Relaxed structures from a DFT study of an interstitial O2 molecule in amorphous In-Ga-Zn oxide (In:Ga:Zn = 2:3:1)

They can include metastable forms and reference structures, such as a clean host or a free molecule. Learned potentials proposed many of the starting structures, and made any amorphous part.

A periodic cell (Ga36In24O104Zn12, net moment 2 μB), relaxed in r2SCAN:
176
Lattice="12.9229 0 0 0 12.9229 0 0 0 12.9229" pbc="T T T"
Zn 12.546 3.418 0.029
O 7.484 8.433 0.022
O 3.576 2.368 0.191
Ga 2.843 4.09 0.243
Zn 6.166 4.477 0.456
O 1.114 4.571 0.509
O 1.841 7.74 0.545
O 10.002 7.07 0.634
Zn 1.267 11.359 0.649
O 8.591 2.629 0.695
Ga 9.467 4.22 0.775
O 7.982 5.446 0.767
Zn 10.444 11.552 0.926
O 6.278 1.114 1.048
Ga 12.239 8.849 1.029
O 5.728 10.973 1.077
O 11.617 2.155 1.25
O 4.602 8.39 1.222
Ga 2.959 9.079 1.156
O 3.769 12.657 1.158
O 1.127 0.27 1.289
O 10.539 9.618 1.272
Ga 7.064 12.298 1.26
Ga 2.711 1.182 1.428
Zn 4.783 6.58 1.54
O 3.598 5.11 1.625
O 8.855 12.761 1.609
In 1.161 6.187 1.841
In 6.477 9.129 1.786
Ga 7.276 2.371 1.923
O 0.226 10.214 1.902
O 12.26 7.258 1.951
Ga 12.513 0.782 2.055
O 6.057 3.727 2.169
O 2.54 2.562 2.641
O 9.834 4.46 2.61
O 2.925 10.262 2.577
O 11.373 12.328 2.605
Zn 7.938 6.007 2.712
O 6.396 7.171 2.701
O 8.181 9.992 2.666
Zn 11.358 3.104 2.891
O 12.754 4.576 2.903
Ga 9.716 9.08 2.897
In 4.51 11.579 2.908
In 4.157 3.761 3.222
O 6.537 12.377 3.176
In 11.185 6.073 3.299
O 9.413 7.261 3.384
In 9.581 0.297 3.498
O 0.174 1.792 3.544
O 2.027 7.18 3.503
O 7.933 1.931 3.602
Ga 12.401 10.729 3.574
Ga 1.079 3.432 3.716
O 5.725 9.869 3.878
Zn 2.389 9.209 4.032
O 4.197 0.369 4.205
O 10.885 9.789 4.162
Zn 7.403 10.86 4.243
O 10.537 1.978 4.401
O 4.753 5.81 4.418
In 6.184 1.039 4.488
O 2.472 4.411 4.453
In 5.553 7.9 4.538
O 7.559 5.159 4.577
In 8.966 3.431 4.713
O 5.404 3.005 4.77
Ga 2.97 6.239 4.771
O 0.656 9.645 4.796
O 12.756 12.106 4.786
O 12.241 6.387 5.023
O 8.673 12.169 5.033
O 10.116 5.079 5.305
O 3.647 8.278 5.302
In 12.492 1.235 5.444
Ga 5.94 4.657 5.373
O 0.089 3.473 5.575
In 8.678 6.701 5.614
O 8.688 8.795 5.655
In 0.546 7.762 5.827
O 2.882 10.965 5.765
Ga 1.129 11.443 5.929
In 3.421 0.867 6.008
Ga 11.805 4.909 6.155
O 6.569 7.542 6.348
In 10.567 9.509 6.284
O 1.418 0.489 6.422
O 2.129 6.23 6.409
O 6.308 0.552 6.509
O 8.068 3.147 6.654
O 3.284 2.804 6.806
Ga 3.385 9.472 6.753
In 1.655 4.144 6.873
Ga 8.63 12.108 6.87
O 7.146 10.9 6.994
O 5.544 4.997 7.101
O 12.055 8.443 7.195
O 11.664 0.954 7.341
Ga 7.515 9.049 7.257
O 10.893 3.735 7.45
O 1.812 8.647 7.411
O 10.216 11.27 7.374
O 12.855 5.586 7.523
O 0.155 11.021 7.464
Ga 7.166 1.766 7.637
Ga 5.55 11.859 7.634
O 8.718 6.005 7.652
Ga 9.145 4.209 7.782
O 3.909 12.893 7.832
O 4.705 10.16 7.862
O 8.661 0.693 7.992
Ga 5.747 6.626 7.957
O 4.122 7.527 8.155
O 9.177 9 8.179
Ga 2.395 6.832 8.251
Ga 12.029 12.298 8.264
Zn 1.858 1.085 8.355
Ga 11.911 2.515 8.37
O 0.793 2.76 8.393
In 4.376 3.652 8.422
Ga 0.288 9.389 8.437
O 2.612 4.914 8.711
O 6.23 2.722 8.866
O 6.733 8.041 8.864
Ga 12.495 6.059 9.249
O 6.068 12.78 9.16
Ga 9.863 10.495 9.276
In 8.917 7.275 9.396
O 0.598 12.886 9.413
O 11.669 9.8 9.533
Ga 9.642 0.805 9.609
O 3.298 2.075 9.595
O 9.012 3.795 9.566
O 5.408 5.383 9.64
O 1.037 7.191 9.574
In 4.842 8.987 9.631
Ga 4.315 0.477 9.718
O 10.785 12.271 9.665
O 11 6.953 9.846
O 1.538 9.818 9.833
O 8.22 11.198 9.867
O 11.078 1.987 9.957
O 12.521 4.508 10.197
In 1.567 3.579 10.277
In 7.083 4.108 10.262
Ga 1.544 11.552 10.415
Zn 10.678 3.921 10.641
O 3.282 12.088 10.565
Ga 7.157 12.641 10.685
O 7.974 6.054 10.839
Ga 11.279 8.539 10.818
O 9.469 8.982 10.841
O 8.374 1.132 10.87
O 3.661 7.685 10.858
Ga 4.343 5.992 11.058
O 5.641 10.197 11.071
In 12.377 0.579 11.327
O 5.361 0.391 11.446
O 3.105 4.682 11.442
In 1.693 8.373 11.397
In 7.716 9.959 11.547
O 0.623 2.295 11.673
O 6.097 3.304 11.895
O 0.479 11.777 11.863
O 12.541 8.594 12.125
In 4.393 11.451 12.319
Ga 7.368 6.728 12.402
O 10.381 6.822 12.432
O 7.637 11.884 12.385
O 10.792 4.266 12.505
O 5.559 6.131 12.528
O 10.8 12.888 12.518
Ga 5.266 1.807 12.564
O 2.66 10.186 12.615
Zn 9.218 0.984 12.742

A periodic cell (Ga36In24O104Zn12, net moment 2 μB), relaxed in HSE06:
176
Lattice="12.9229 0 0 0 12.9229 0 0 0 12.9229" pbc="T T T"
O 7.413 8.397 0.048
Zn 12.549 3.439 0.057
O 3.581 2.367 0.187
Ga 2.839 4.083 0.247
Zn 6.176 4.446 0.444
O 9.979 7.025 0.433
O 1.119 4.605 0.509
O 1.787 7.789 0.526
O 8.592 2.621 0.74
Zn 1.305 11.383 0.67
Ga 9.449 4.214 0.809
O 7.971 5.433 0.799
Zn 10.467 11.584 0.912
O 6.291 1.094 1.02
Ga 12.253 8.87 1.005
Ga 2.953 9.092 1.129
O 5.715 10.968 1.078
O 3.768 12.653 1.144
O 4.572 8.375 1.209
O 10.553 9.639 1.241
Ga 7.069 12.283 1.25
O 1.148 0.281 1.34
O 11.675 2.158 1.286
Ga 2.731 1.187 1.427
Zn 4.779 6.571 1.533
O 3.609 5.089 1.621
O 8.86 12.763 1.601
In 1.148 6.218 1.817
In 6.435 9.115 1.781
Ga 7.259 2.34 1.935
O 12.254 7.275 1.934
O 0.223 10.232 1.904
Ga 12.544 0.792 2.111
O 6.028 3.682 2.151
O 2.553 2.569 2.639
O 9.87 4.468 2.623
O 8.16 9.961 2.619
O 2.927 10.251 2.574
O 11.376 12.35 2.607
Zn 7.924 6.07 2.717
O 6.353 7.184 2.733
Ga 9.713 9.083 2.836
Zn 11.377 3.123 2.905
O 12.776 4.593 2.911
In 4.512 11.578 2.878
In 4.161 3.758 3.221
O 6.523 12.401 3.157
In 11.193 6.1 3.292
O 9.43 7.273 3.328
O 2.075 7.165 3.446
In 9.576 0.309 3.486
O 0.206 1.801 3.596
O 7.93 1.94 3.615
Ga 12.38 10.746 3.561
Ga 1.094 3.447 3.715
O 5.709 9.872 3.859
Zn 2.342 9.168 3.996
O 10.869 9.793 4.121
O 4.224 0.331 4.234
Zn 7.395 10.863 4.17
O 10.536 1.981 4.39
O 4.74 5.825 4.437
In 6.185 1.041 4.51
O 2.487 4.399 4.475
O 7.563 5.169 4.577
In 5.519 7.927 4.56
In 8.982 3.452 4.693
O 5.411 3.012 4.766
Ga 2.953 6.24 4.761
O 0.643 9.646 4.818
O 12.738 12.117 4.784
O 12.258 6.41 4.999
O 8.712 12.098 4.961
O 10.124 5.101 5.308
O 3.61 8.314 5.314
Ga 5.936 4.671 5.361
In 12.485 1.255 5.468
O 0.091 3.51 5.593
In 8.67 6.674 5.644
O 8.68 8.734 5.675
In 0.492 7.769 5.906
O 2.832 11.008 5.863
Ga 1.063 11.405 5.935
In 3.347 0.74 5.991
Ga 11.823 4.949 6.153
In 10.5 9.586 6.216
O 6.535 7.529 6.348
O 2.125 6.235 6.4
O 1.373 0.474 6.476
O 6.646 0.506 6.458
O 8.129 3.196 6.64
O 3.239 2.706 6.815
In 1.69 4.139 6.837
Ga 3.318 9.469 6.784
Ga 8.46 12.204 6.787
O 7.083 10.843 6.982
O 5.532 4.969 7.095
O 11.978 8.544 7.17
Ga 7.508 9.007 7.269
O 10.032 11.29 7.293
O 11.695 1.056 7.367
O 10.924 3.823 7.486
O 12.852 5.705 7.501
O 1.742 8.647 7.454
O 0.076 11.075 7.481
Ga 7.261 1.821 7.619
O 8.71 6.02 7.674
Ga 5.561 11.729 7.706
Ga 9.168 4.244 7.793
O 4.094 12.904 7.754
O 4.627 10.103 7.932
O 8.708 0.727 8.019
Ga 5.705 6.599 7.951
O 4.085 7.488 8.176
O 9.122 8.994 8.23
Ga 2.369 6.803 8.26
Ga 12.145 12.455 8.309
Zn 1.901 1.195 8.365
Ga 11.929 2.618 8.42
O 0.81 2.828 8.407
In 4.375 3.595 8.386
Ga 0.182 9.456 8.444
O 2.622 4.879 8.681
O 6.24 2.702 8.826
O 6.693 7.988 8.864
Ga 9.859 10.599 9.103
Ga 12.47 6.082 9.242
O 6.114 12.678 9.195
O 0.675 0.029 9.444
In 8.892 7.265 9.432
O 11.546 9.809 9.541
Ga 9.678 0.827 9.611
O 3.361 2.024 9.572
O 8.985 3.765 9.553
O 5.382 5.345 9.638
O 1.068 7.111 9.631
O 10.825 12.306 9.588
Ga 4.379 0.44 9.697
In 4.852 8.928 9.664
O 10.994 6.967 9.842
O 1.415 9.836 9.852
O 8.303 11.155 9.936
O 11.106 2.003 9.98
O 12.461 4.493 10.129
In 7.057 4.092 10.245
In 1.54 3.663 10.275
Ga 1.579 11.567 10.428
O 3.339 12.022 10.494
Zn 10.627 3.921 10.659
Ga 7.214 12.591 10.704
Ga 11.191 8.56 10.832
O 8.412 1.087 10.89
O 7.962 5.992 10.854
O 3.647 7.67 10.88
O 9.366 8.711 11.006
Ga 4.339 5.976 11.059
O 5.675 10.146 11.074
O 5.368 0.368 11.443
In 12.428 0.641 11.37
O 3.083 4.68 11.442
In 1.658 8.367 11.374
In 7.747 9.901 11.567
O 0.648 2.362 11.671
O 6.112 3.272 11.884
O 0.554 11.869 11.882
O 12.514 8.666 12.091
In 4.429 11.427 12.289
Ga 7.378 6.703 12.407
O 7.634 11.823 12.397
O 10.835 -0.001 12.501
O 10.758 4.19 12.523
O 5.558 6.098 12.525
O 10.776 6.696 12.532
Ga 5.266 1.786 12.551
O 2.677 10.208 12.597
Zn 9.242 1.004 12.752

A periodic cell (Ga36In24O104Zn12, charge -1, net moment 1 μB), relaxed in r2SCAN:
176
Lattice="12.9229 0 0 0 12.9229 0 0 0 12.9229" pbc="T T T"
O 7.405 8.414 0.098
O 3.586 2.451 0.212
Ga 2.805 4.162 0.231
Zn 6.39 4.727 0.315
O 1.049 4.613 0.451
O 1.842 7.772 0.545
O 10.851 5.975 0.569
Zn 1.283 11.384 0.673
O 8.604 2.727 0.794
Ga 9.579 4.298 0.819
O 8.143 5.562 0.791
Zn 10.407 11.582 0.898
Ga 12.178 8.857 1.008
O 6.263 1.179 1.061
O 5.693 10.972 1.11
O 3.778 12.699 1.144
Ga 2.905 9.14 1.192
O 10.474 9.627 1.225
O 1.146 0.294 1.307
O 11.651 2.144 1.294
Ga 7.037 12.35 1.262
Ga 2.723 1.227 1.408
Zn 4.739 6.602 1.438
O 8.849 12.787 1.571
O 3.393 5.21 1.689
O 4.46 8.424 1.673
In 1.167 6.209 1.835
In 6.446 9.124 1.816
Ga 7.211 2.488 1.921
O 0.158 10.255 1.865
O 6.027 3.886 2.045
Ga 12.532 0.771 2.093
O 12.345 7.412 2.118
O 2.784 10.383 2.594
O 11.353 12.336 2.596
O 2.547 2.583 2.65
O 9.898 4.415 2.706
Zn 7.907 6.057 2.702
O 8.151 10 2.692
O 6.397 7.203 2.754
Zn 11.412 3.102 2.929
O 12.804 4.602 2.92
Ga 9.688 9.085 2.866
In 4.487 11.584 2.902
In 4.158 3.829 3.154
O 6.525 12.428 3.161
In 11.201 6.103 3.254
O 9.419 7.266 3.342
In 9.539 0.326 3.467
Ga 12.358 10.756 3.545
O 0.203 1.783 3.581
O 7.884 1.967 3.584
O 1.923 7.189 3.592
Ga 1.107 3.431 3.729
O 5.689 9.949 3.938
Zn 2.335 9.178 3.977
O 10.865 9.787 4.131
O 4.19 0.342 4.225
Zn 7.37 10.908 4.229
O 10.529 1.957 4.407
O 4.719 5.847 4.413
In 6.153 1.066 4.512
O 2.487 4.385 4.526
O 7.538 5.165 4.545
In 5.491 7.953 4.521
O 5.388 3.041 4.695
In 8.964 3.448 4.651
Ga 2.942 6.234 4.776
O 0.635 9.677 4.825
O 12.673 12.098 4.815
O 12.135 6.425 5.046
O 8.679 12.161 5.002
Ga 5.917 4.68 5.334
O 3.597 8.364 5.299
O 10.046 5.061 5.417
In 12.452 1.24 5.458
O 0.061 3.489 5.578
In 8.64 6.691 5.6
O 8.695 8.762 5.699
In 0.521 7.753 5.834
O 2.822 11.086 5.89
In 3.313 0.63 6.014
Ga 1.011 11.365 5.958
Ga 11.784 4.924 6.162
In 10.565 9.522 6.239
O 6.53 7.543 6.325
O 2.104 6.25 6.407
O 1.315 0.444 6.497
O 6.46 0.498 6.506
O 8.067 3.118 6.601
In 1.674 4.13 6.837
Ga 3.335 9.515 6.772
Ga 8.552 12.146 6.832
O 3.207 2.642 6.858
O 7.134 10.865 7.028
O 5.495 4.971 7.066
O 12.008 8.439 7.206
Ga 7.511 9.016 7.279
O 10.108 11.241 7.328
O 11.642 0.994 7.358
O 1.765 8.675 7.424
O 10.904 3.77 7.49
O 12.853 5.613 7.508
O 0.048 10.977 7.522
Ga 7.208 1.777 7.644
O 8.594 5.972 7.634
Ga 9.128 4.202 7.703
Ga 5.586 11.813 7.695
Ga 5.705 6.603 7.93
O 4.67 10.151 7.894
O 4.027 12.913 7.859
O 8.678 0.68 8.034
O 4.09 7.519 8.12
Ga 2.365 6.842 8.251
O 9.131 8.967 8.272
Ga 12.164 12.413 8.298
Zn 1.942 1.2 8.354
Ga 11.923 2.553 8.387
O 0.797 2.801 8.398
In 4.365 3.616 8.396
Ga 0.191 9.331 8.518
O 2.607 4.915 8.673
O 6.225 2.7 8.859
O 6.688 8 8.855
Ga 12.461 6.045 9.232
Ga 9.91 10.552 9.151
O 6.134 12.7 9.232
O 0.691 0.024 9.423
In 8.834 7.183 9.368
O 8.971 3.747 9.48
O 0.961 7.234 9.54
Ga 9.69 0.793 9.624
O 3.341 2.08 9.63
O 5.387 5.381 9.622
In 4.816 8.944 9.635
O 10.858 12.263 9.612
Ga 4.383 0.492 9.749
O 11.502 9.644 9.652
O 10.921 6.811 9.884
O 1.452 9.846 9.861
O 11.118 1.97 9.958
O 8.355 11.122 10.001
In 7.08 4.143 10.248
O 12.503 4.495 10.183
In 1.557 3.61 10.28
Ga 1.585 11.58 10.425
Zn 10.619 3.946 10.533
O 3.331 12.081 10.554
Ga 7.229 12.637 10.745
O 3.567 7.667 10.791
O 8.452 1.104 10.92
O 8.033 5.982 10.917
Ga 11.117 8.353 10.944
Ga 4.326 5.995 11.069
O 9.24 8.481 11.143
O 5.606 10.15 11.083
In 12.41 0.612 11.353
O 3.042 4.693 11.407
In 1.645 8.388 11.405
O 5.373 0.462 11.466
In 7.657 9.895 11.58
O 0.685 2.287 11.681
O 6.18 3.351 11.916
O 0.52 11.816 11.872
O 12.506 8.575 12.122
In 4.423 11.487 12.321
O 10.696 3.826 12.392
Ga 8.382 6.992 12.426
O 7.542 11.828 12.411
O 10.806 0.007 12.506
Ga 5.282 1.904 12.569
O 5.335 6.147 12.579
O 2.688 10.208 12.621
Zn 9.354 1.192 12.811
Zn 12.542 3.392 12.918
O 10.309 7.01 12.855

A periodic cell (Ga36In24O104Zn12, charge -1, net moment 1 μB), relaxed in HSE06:
176
Lattice="12.9229 0 0 0 12.9229 0 0 0 12.9229" pbc="T T T"
Zn 12.569 3.4 0.027
O 7.417 8.406 0.107
O 3.595 2.436 0.205
Ga 2.812 4.143 0.217
Zn 6.414 4.681 0.302
O 1.07 4.644 0.432
O 1.796 7.805 0.527
O 10.821 6.033 0.567
Zn 1.286 11.407 0.689
O 8.619 2.733 0.797
Ga 9.586 4.302 0.827
O 8.147 5.562 0.793
Zn 10.437 11.62 0.907
Ga 12.214 8.871 1.018
O 6.285 1.181 1.061
O 5.708 10.991 1.112
Ga 2.904 9.142 1.162
O 10.514 9.655 1.217
O 3.79 12.689 1.17
O 11.727 2.151 1.324
Ga 7.048 12.353 1.27
O 1.174 0.305 1.353
Ga 2.756 1.225 1.426
Zn 4.73 6.603 1.385
O 4.513 8.44 1.363
O 8.858 12.797 1.593
O 3.423 5.186 1.656
In 1.174 6.219 1.816
In 6.423 9.119 1.796
Ga 7.234 2.483 1.928
O 0.181 10.266 1.897
O 6.04 3.87 2.036
O 12.36 7.411 2.11
Ga 12.572 0.782 2.154
O 8.141 9.971 2.646
O 2.849 10.3 2.623
O 11.37 12.361 2.615
O 2.582 2.594 2.65
O 9.937 4.425 2.695
Zn 7.879 6.119 2.692
O 6.325 7.215 2.756
Ga 9.693 9.093 2.816
Zn 11.434 3.112 2.94
O 12.835 4.595 2.902
In 4.5 11.567 2.896
In 4.18 3.856 3.146
In 11.211 6.116 3.246
O 6.527 12.435 3.164
O 9.432 7.282 3.308
In 9.546 0.332 3.485
O 2.062 7.175 3.473
O 0.245 1.784 3.643
O 7.909 1.987 3.592
Ga 12.355 10.768 3.557
Ga 1.135 3.438 3.708
O 5.681 9.916 3.899
Zn 2.275 9.132 3.999
O 10.844 9.812 4.098
Zn 7.374 10.89 4.174
O 4.224 0.288 4.266
O 10.543 1.966 4.404
O 4.714 5.848 4.444
In 6.162 1.08 4.5
O 2.507 4.383 4.523
O 7.559 5.197 4.543
In 5.467 7.953 4.547
In 8.999 3.482 4.637
O 5.42 3.058 4.663
Ga 2.927 6.254 4.783
O 12.679 12.106 4.828
O 0.603 9.648 4.871
O 12.238 6.405 4.972
O 8.723 12.084 4.965
Ga 5.935 4.693 5.325
O 3.567 8.334 5.342
O 10.096 5.11 5.363
In 12.467 1.267 5.506
O 0.099 3.527 5.599
In 8.666 6.696 5.602
O 8.661 8.749 5.699
In 3.32 0.557 6.025
In 0.411 7.735 5.989
O 2.781 11.025 5.983
Ga 0.986 11.344 5.975
Ga 11.829 4.96 6.147
In 10.47 9.653 6.169
O 6.495 7.547 6.337
O 6.697 0.545 6.432
O 2.082 6.21 6.41
O 1.336 0.435 6.514
O 8.132 3.199 6.585
O 3.293 2.593 6.81
In 1.787 4.061 6.753
Ga 3.258 9.431 6.843
Ga 8.39 12.228 6.783
O 7.028 10.839 7.019
O 5.521 4.952 7.064
O 11.885 8.596 7.192
Ga 7.473 8.997 7.276
O 9.937 11.275 7.31
O 11.699 1.109 7.41
O 10.945 3.829 7.466
O 12.754 5.868 7.475
O 1.666 8.624 7.51
O 0 11.064 7.541
Ga 7.293 1.854 7.605
O 8.662 6.014 7.625
Ga 9.183 4.253 7.707
Ga 5.525 11.65 7.822
O 4.12 12.879 7.821
Ga 5.653 6.589 7.92
O 8.694 0.72 8.047
O 4.564 10.061 8.006
O 4.028 7.466 8.15
O 0.868 2.807 8.349
Ga 2.319 6.759 8.276
O 9.047 8.979 8.298
Ga 12.18 12.523 8.337
Zn 1.939 1.175 8.366
In 4.396 3.564 8.368
Ga 11.976 2.712 8.485
Ga 0.07 9.451 8.519
O 2.624 4.84 8.625
O 6.254 2.694 8.825
O 6.639 7.953 8.861
Ga 9.85 10.586 9.108
Ga 12.41 6.046 9.24
O 6.12 12.625 9.271
In 8.83 7.2 9.372
O 0.71 0.032 9.47
O 8.953 3.754 9.459
Ga 9.697 0.804 9.613
O 3.373 2.03 9.59
O 5.366 5.34 9.611
O 10.839 12.268 9.577
O 1.023 7.029 9.675
In 4.82 8.862 9.707
O 11.423 9.669 9.66
Ga 4.394 0.453 9.759
O 12.399 4.354 9.942
O 10.917 6.832 9.939
O 1.338 9.826 9.896
O 11.121 1.96 9.974
O 8.342 11.121 10.035
In 1.573 3.612 10.229
In 7.064 4.141 10.228
Ga 1.576 11.554 10.471
O 3.331 12.037 10.537
Zn 10.543 3.896 10.583
O 3.565 7.635 10.84
Ga 7.249 12.619 10.753
O 8.458 1.092 10.917
O 8.031 5.971 10.897
Ga 11.078 8.393 10.967
Ga 4.319 5.952 11.062
O 9.207 8.476 11.147
O 5.61 10.119 11.105
In 12.422 0.654 11.379
O 3.032 4.653 11.384
In 1.604 8.322 11.384
O 5.356 0.438 11.483
O 0.686 2.342 11.643
In 7.652 9.897 11.607
O 6.211 3.311 11.893
O 0.519 11.869 11.901
O 12.481 8.592 12.124
In 4.428 11.464 12.328
O 10.73 3.857 12.421
Ga 8.349 6.979 12.408
O 7.557 11.828 12.426
O 10.819 0.041 12.505
O 5.352 6.077 12.546
Ga 5.295 1.887 12.57
O 2.665 10.254 12.628
Zn 9.327 1.177 12.797
O 10.277 7.024 12.859

A periodic cell (Ga36In24O102Zn12), relaxed in r2SCAN:
174
Lattice="12.9229 0 0 0 12.9229 0 0 0 12.9229" pbc="T T T"
Zn 12.555 3.458 0.038
O 7.285 8.435 0.11
O 3.573 2.418 0.215
Ga 2.831 4.139 0.236
Zn 6.405 4.673 0.336
O 1.094 4.635 0.457
O 1.733 7.801 0.576
O 8.619 2.724 0.679
Zn 1.242 11.362 0.713
Ga 9.577 4.272 0.807
O 8.252 5.651 0.755
Zn 10.409 11.547 0.915
Ga 12.148 8.803 1.01
O 6.277 1.181 1.077
O 5.668 10.98 1.119
Ga 2.857 9.126 1.205
O 10.441 9.583 1.203
O 3.758 12.694 1.16
O 1.113 0.292 1.316
O 11.627 2.192 1.258
Ga 7.019 12.335 1.295
Ga 2.699 1.214 1.423
Zn 4.796 6.596 1.408
O 3.497 5.181 1.645
O 4.428 8.405 1.603
O 8.835 12.789 1.596
In 1.108 6.196 1.841
Ga 7.274 2.477 1.9
O 12.13 7.18 1.864
In 6.381 9.135 1.859
O 0.125 10.183 1.897
Ga 12.495 0.801 2.078
O 6.135 3.912 2.078
O 2.758 10.364 2.615
O 11.351 12.335 2.59
O 2.542 2.583 2.653
O 9.868 4.429 2.653
Zn 7.886 6.056 2.705
O 8.12 10 2.673
O 6.366 7.193 2.757
Ga 9.648 9.071 2.845
Zn 11.388 3.102 2.939
O 12.781 4.575 2.918
In 4.453 11.58 2.911
In 4.169 3.836 3.151
O 6.504 12.411 3.18
In 11.151 6.074 3.315
O 9.382 7.27 3.37
In 9.542 0.308 3.494
O 1.92 7.191 3.53
O 0.162 1.777 3.595
O 7.907 1.964 3.574
Ga 12.331 10.766 3.563
Ga 1.095 3.417 3.724
O 5.661 9.921 3.938
Zn 2.274 9.176 4.007
O 10.834 9.778 4.098
O 4.183 0.331 4.237
Zn 7.349 10.885 4.233
O 10.512 1.968 4.418
O 4.695 5.85 4.428
In 6.145 1.073 4.496
O 2.475 4.394 4.501
O 7.538 5.168 4.564
In 5.457 7.935 4.556
O 5.398 3.049 4.677
In 8.95 3.451 4.681
Ga 2.901 6.247 4.762
O 0.583 9.672 4.87
O 12.594 12.101 4.863
O 12.213 6.423 5.014
O 8.7 12.089 4.99
Ga 5.905 4.692 5.337
O 10.1 5.09 5.307
O 3.545 8.351 5.321
In 12.417 1.28 5.517
O 0.075 3.5 5.582
In 8.641 6.693 5.608
O 8.68 8.759 5.752
O 2.769 11.059 5.937
In 3.291 0.606 6.015
In 0.473 7.744 5.953
Ga 0.962 11.376 5.983
Ga 11.802 4.936 6.152
In 10.532 9.611 6.193
O 2.116 6.23 6.422
O 6.506 7.53 6.351
O 1.296 0.437 6.511
O 6.584 0.486 6.462
O 8.088 3.149 6.629
O 3.246 2.625 6.818
In 1.717 4.101 6.802
Ga 3.27 9.479 6.815
Ga 8.437 12.183 6.812
O 7.064 10.835 7.035
O 5.495 4.951 7.075
O 11.927 8.517 7.233
Ga 7.488 8.997 7.315
O 9.994 11.257 7.329
O 11.666 1.124 7.461
O 10.915 3.808 7.474
O 12.83 5.726 7.483
O 1.7 8.649 7.504
Ga 7.226 1.787 7.627
O 8.643 5.959 7.626
O 12.915 11.043 7.561
Ga 5.533 11.723 7.748
Ga 9.152 4.192 7.762
O 4.055 12.9 7.839
Ga 5.665 6.582 7.949
O 4.595 10.101 7.955
O 8.669 0.691 8.054
O 4.05 7.488 8.174
Ga 2.34 6.784 8.291
Ga 12.163 12.516 8.344
Zn 1.921 1.161 8.369
O 0.855 2.793 8.381
In 4.366 3.581 8.378
O 9.065 8.969 8.367
Ga 0.102 9.416 8.532
Ga 11.959 2.736 8.558
O 2.609 4.866 8.67
O 6.208 2.652 8.851
O 6.655 7.957 8.886
Ga 9.87 10.599 9.131
Ga 12.43 6.009 9.229
O 6.112 12.65 9.243
In 8.821 7.151 9.367
O 0.694 0.029 9.488
O 8.974 3.708 9.529
Ga 9.682 0.835 9.624
O 3.339 2.044 9.625
O 5.37 5.337 9.62
O 10.826 12.287 9.609
O 0.995 7.069 9.652
In 4.804 8.912 9.693
O 11.424 9.665 9.687
Ga 4.37 0.455 9.756
O 10.905 6.779 9.901
O 1.348 9.808 9.913
O 12.393 4.33 9.973
O 11.087 1.994 10.067
O 8.343 11.092 10.061
In 7.04 4.066 10.238
In 1.612 3.581 10.266
Ga 1.555 11.546 10.478
O 3.31 12.035 10.546
Zn 10.548 3.962 10.692
Ga 7.202 12.605 10.753
O 8.413 1.085 10.916
O 7.974 5.912 10.854
O 3.583 7.65 10.882
Ga 11.068 8.343 10.919
Ga 4.37 5.979 11.09
O 5.617 10.161 11.096
O 9.223 8.289 11.333
In 12.407 0.634 11.408
O 3.087 4.677 11.419
In 1.597 8.31 11.415
O 5.353 0.426 11.479
In 7.668 9.902 11.637
O 0.662 2.348 11.695
O 6.147 3.323 11.93
O 0.489 11.817 11.915
O 12.416 8.463 12.126
Ga 8.046 6.96 12.336
In 4.389 11.456 12.334
O 7.564 11.847 12.446
O 10.861 4.414 12.501
O 5.508 6.176 12.538
O 10.807 12.908 12.544
Ga 5.265 1.862 12.586
O 2.645 10.204 12.638
Zn 9.245 1.04 12.785
